Relaxed structures: P4/nmm LaCuOSe(102) on P-3m1 CaMg2Sb2(0001)

2 cells of LaCuOSe(102) on 5 of CaMg2Sb2(0001), with [010] along [1-100]; the film is strained by −0.4% and −2.4% in the plane and +1.3% along its normal. The learned potential PET-MAD placed the film on the substrate, for up to three pairs of terminations. DFT then relaxed up to 6 Å on each side of the interface, with the rest of the substrate held and the rest of the film rigid, and the same atoms of each slab alone.

The interface (15 Ca, 28 Cu, 28 La, 30 Mg, 28 O, 30 Sb and 28 Se atoms), relaxed in r2SCAN+rVV10:
187
Lattice="0 8.0572 0 -11.6295 -4.0286 0 0 0 56" pbc="T T F"
Mg -9.306 -2.681 7.2
Mg -6.981 1.347 7.2
Mg -2.329 1.347 7.2
Mg -4.655 5.376 7.2
Mg -0.003 5.376 7.2
Sb -6.979 -1.34 7.795
Sb -9.305 2.689 7.795
Sb -4.653 2.689 7.795
Sb -0.001 2.689 7.795
Sb -2.327 6.717 7.795
Ca -11.626 -4.027 9.751
Ca -9.3 0.002 9.751
Ca -4.648 0.002 9.751
Ca -6.974 4.031 9.751
Ca -2.322 4.031 9.751
Sb -9.304 -2.686 11.578
Sb -6.978 1.343 11.578
Sb -2.326 1.343 11.578
Sb -4.652 5.371 11.578
Sb 0 5.371 11.578
Mg -6.978 -1.343 12.505
Mg -9.304 2.686 12.505
Mg -4.652 2.686 12.505
Mg 0 2.686 12.505
Mg -2.326 6.714 12.505
Mg -9.304 -2.686 14.483
Mg -6.978 1.343 14.483
Mg -2.326 1.343 14.483
Mg -4.652 5.371 14.483
Mg 0 5.371 14.483
Sb -6.978 -1.343 15.411
Sb -9.304 2.686 15.411
Sb -4.652 2.686 15.411
Sb 0 2.686 15.411
Sb -2.326 6.714 15.411
Ca -9.304 0 17.263
Ca -4.652 0 17.263
Ca 0 0 17.263
Ca -6.978 4.029 17.263
Ca -2.326 4.029 17.263
Sb -9.304 -2.686 19.116
Sb -6.978 1.343 19.116
Sb -2.326 1.343 19.116
Sb -4.652 5.371 19.116
Sb 0 5.371 19.116
Mg -6.978 -1.343 20.043
Mg -9.304 2.686 20.043
Mg -4.652 2.686 20.043
Mg 0 2.686 20.043
Mg -2.326 6.714 20.043
Mg -9.304 -2.686 22.021
Mg -6.978 1.343 22.021
Mg -2.326 1.343 22.021
Mg -4.652 5.371 22.021
Mg 0 5.371 22.021
Sb -6.974 -1.355 22.932
Sb -9.306 2.686 22.927
Sb -4.653 2.682 22.925
Sb -2.319 6.718 22.941
Sb -0.018 2.696 23.017
Ca -9.251 0.047 24.753
Ca -4.621 -0.043 24.751
Ca -6.981 4.023 24.752
Ca -2.467 4.136 24.798
Ca -0.003 7.926 24.82
Sb -6.87 1.214 26.479
Sb -9.433 -2.727 26.607
Sb -2.401 1.346 26.627
Mg -0.104 2.785 26.743
Sb -4.741 5.402 26.658
Sb -11.512 1.494 26.973
Mg -8.913 2.711 27.404
Mg -4.73 2.668 27.374
Mg -7.217 -1.316 27.532
Mg -2.353 6.994 28.219
Cu -3.551 4.678 28.779
Cu -2.201 2.489 28.983
O -8.394 2.802 29.323
O -8.067 -1.23 29.368
Se -4.829 -1.177 29.977
La -10.483 -1.257 30.054
La -10.633 2.756 30.144
Se -4.901 2.789 30.055
La -7.352 0.826 30.191
Se -1.638 4.611 30.309
La -7.385 4.761 30.255
Se -1.47 0.597 30.392
O -9.612 -3.25 30.888
O -9.626 0.739 30.863
Cu -3.843 0.798 31.027
Cu -4.013 4.881 31.199
O -11.011 -1.261 32.36
Cu -5.166 -1.162 32.375
O -11.01 2.74 32.43
Cu -5.181 2.795 32.519
Se -7.595 -1.26 32.879
Se -7.62 2.764 32.871
La -1.667 2.758 33.04
La -1.674 6.79 33.067
La -10.125 -3.266 33.25
La -10.112 0.727 33.255
Se -4.163 0.785 33.53
Se -4.202 4.812 33.572
O -0.734 0.749 33.907
O -0.742 4.767 33.894
Cu -6.6 0.752 33.956
Cu -6.647 4.777 33.967
Cu -7.876 -1.256 35.376
Cu -7.876 2.773 35.376
O -2.096 2.768 35.412
O -2.096 6.797 35.412
Se -10.295 -1.268 35.894
Se -10.295 2.761 35.894
La -4.344 -1.248 36.084
La -4.344 2.781 36.084
La -1.186 0.747 36.249
La -1.186 4.776 36.249
Se -6.867 0.76 36.438
Se -6.867 4.789 36.438
O -3.436 0.757 36.922
O -3.436 4.786 36.922
Cu -9.289 0.745 36.957
Cu -9.289 4.773 36.957
Cu -10.555 -1.256 38.384
O -4.775 -1.26 38.42
Cu -10.555 2.773 38.384
O -4.775 2.768 38.42
Se -1.345 2.761 38.902
Se -1.345 6.789 38.902
La -7.022 -1.248 39.092
La -7.022 2.781 39.092
La -3.865 0.747 39.257
La -3.865 4.776 39.257
Se -9.545 -3.269 39.446
Se -9.545 0.76 39.446
O -6.114 0.757 39.93
O -6.114 4.786 39.93
Cu -0.338 0.745 39.965
Cu -0.338 4.773 39.965
O -7.453 -1.26 41.428
O -7.453 2.768 41.428
Cu -1.604 2.773 41.392
Cu -1.604 6.801 41.392
Se -4.023 -1.268 41.91
Se -4.023 2.761 41.91
La -9.701 -1.248 42.1
La -9.701 2.781 42.1
La -6.543 0.747 42.265
La -6.543 4.776 42.265
Se -0.595 0.76 42.454
Se -0.595 4.789 42.454
O -8.793 0.757 42.938
O -8.793 4.786 42.938
Cu -3.017 0.745 42.973
Cu -3.017 4.773 42.973
O -10.169 -1.256 44.42
Cu -4.324 -1.259 44.4
O -10.169 2.772 44.42
Cu -4.324 2.77 44.4
Se -6.739 -1.26 44.905
Se -6.739 2.768 44.905
La -0.808 2.773 45.028
La -0.808 6.802 45.028
La -9.255 0.759 45.249
La -9.255 4.788 45.249
Se -3.322 0.757 45.453
Se -3.322 4.785 45.453
O -11.533 -3.271 45.89
O -11.533 0.758 45.89
Cu -5.744 0.752 46.046
Cu -5.744 4.78 46.046
Cu -6.896 -1.259 47.37
Cu -6.896 2.77 47.37
O -1.241 2.772 47.383
O -1.241 6.801 47.383
Se -9.468 -1.258 48.085
Se -9.468 2.771 48.085
La -3.46 2.771 48.124
La -3.46 6.8 48.124
La -0.349 0.759 48.155
La -0.349 4.788 48.155
Cu -8.244 0.755 48.332
Cu -8.244 4.783 48.332
Se -5.888 0.755 48.519
Se -5.888 4.784 48.519
O -2.545 0.758 48.879
O -2.545 4.787 48.879

The strained slab of P4/nmm LaCuOSe(102) alone (28 Cu, 28 La, 28 O and 28 Se atoms), relaxed in r2SCAN+rVV10:
112
Lattice="0 8.0572 0 -11.6295 -4.0286 0 0 0 33.6" pbc="T T F"
O -8.395 -1.252 7.051
O -8.395 2.777 7.051
Se -5.028 -1.251 7.42
Se -5.028 2.778 7.42
Cu -2.688 2.777 7.646
Cu -2.688 6.805 7.646
La -10.585 -1.252 7.804
La -7.469 0.763 7.808
La -10.585 2.776 7.804
La -7.469 4.791 7.808
Se -1.467 0.762 7.906
Se -1.467 4.791 7.906
O -9.685 -3.266 8.558
O -9.685 0.762 8.558
Cu -4.053 0.764 8.581
Cu -4.053 4.792 8.581
Cu -5.172 -1.248 9.884
Cu -5.172 2.781 9.884
O -11.014 -1.252 10.07
O -11.014 2.777 10.07
Se -7.605 -1.251 10.508
Se -7.605 2.777 10.508
La -1.678 2.777 10.713
La -1.678 6.806 10.713
La -10.111 -3.266 10.925
La -10.111 0.762 10.925
Se -4.202 0.767 11.07
Se -4.202 4.795 11.07
Cu -6.617 0.762 11.578
O -0.752 0.763 11.551
Cu -6.617 4.791 11.578
O -0.752 4.791 11.551
Cu -7.909 -1.244 13.001
Cu -7.909 2.784 13.001
O -2.128 2.78 13.037
O -2.128 6.808 13.037
Se -10.328 -1.256 13.52
Se -10.328 2.772 13.52
La -4.376 -1.236 13.71
La -4.376 2.792 13.71
La -1.218 0.759 13.875
La -1.218 4.787 13.875
Se -6.899 0.771 14.064
Se -6.899 4.8 14.064
O -3.468 0.769 14.547
O -3.468 4.798 14.547
Cu -9.321 0.756 14.582
Cu -9.321 4.785 14.582
Cu -10.588 -1.244 16.009
O -4.807 -1.249 16.045
Cu -10.588 2.784 16.009
O -4.807 2.78 16.045
Se -1.377 2.772 16.528
Se -1.377 6.801 16.528
La -7.055 -1.236 16.718
La -7.055 2.792 16.718
La -3.897 0.759 16.883
La -3.897 4.787 16.883
Se -9.578 -3.257 17.072
Se -9.578 0.771 17.072
O -6.147 0.769 17.555
Cu -0.37 0.756 17.59
O -6.147 4.798 17.555
Cu -0.37 4.785 17.59
Cu -1.637 2.784 19.017
Cu -1.637 6.813 19.017
O -7.486 -1.249 19.053
O -7.486 2.78 19.053
Se -4.056 -1.256 19.536
Se -4.056 2.772 19.536
La -9.733 -1.236 19.726
La -9.733 2.792 19.726
La -6.576 0.759 19.891
La -6.576 4.787 19.891
Se -0.627 0.771 20.08
Se -0.627 4.8 20.08
O -8.826 0.769 20.563
Cu -3.049 0.756 20.599
O -8.826 4.798 20.563
Cu -3.049 4.785 20.599
O -10.202 -1.245 22.046
Cu -4.357 -1.247 22.025
O -10.202 2.784 22.046
Cu -4.357 2.781 22.025
Se -6.771 -1.249 22.531
Se -6.771 2.78 22.531
La -0.841 2.785 22.654
La -0.841 6.813 22.654
La -9.288 0.771 22.875
La -9.288 4.799 22.875
Se -3.355 0.768 23.079
Se -3.355 4.797 23.079
O -11.566 -3.259 23.516
O -11.566 0.77 23.516
Cu -5.777 0.763 23.671
Cu -5.777 4.792 23.671
Cu -6.929 -1.247 24.996
Cu -6.929 2.781 24.996
O -1.274 2.784 25.008
O -1.274 6.812 25.008
Se -9.5 -1.246 25.711
Se -9.5 2.782 25.711
La -3.492 2.783 25.75
La -3.492 6.811 25.75
La -0.381 0.771 25.781
La -0.381 4.799 25.781
Cu -8.277 0.766 25.958
Cu -8.277 4.795 25.958
Se -5.921 0.766 26.144
Se -5.921 4.795 26.144
O -2.577 0.77 26.505
O -2.577 4.798 26.505
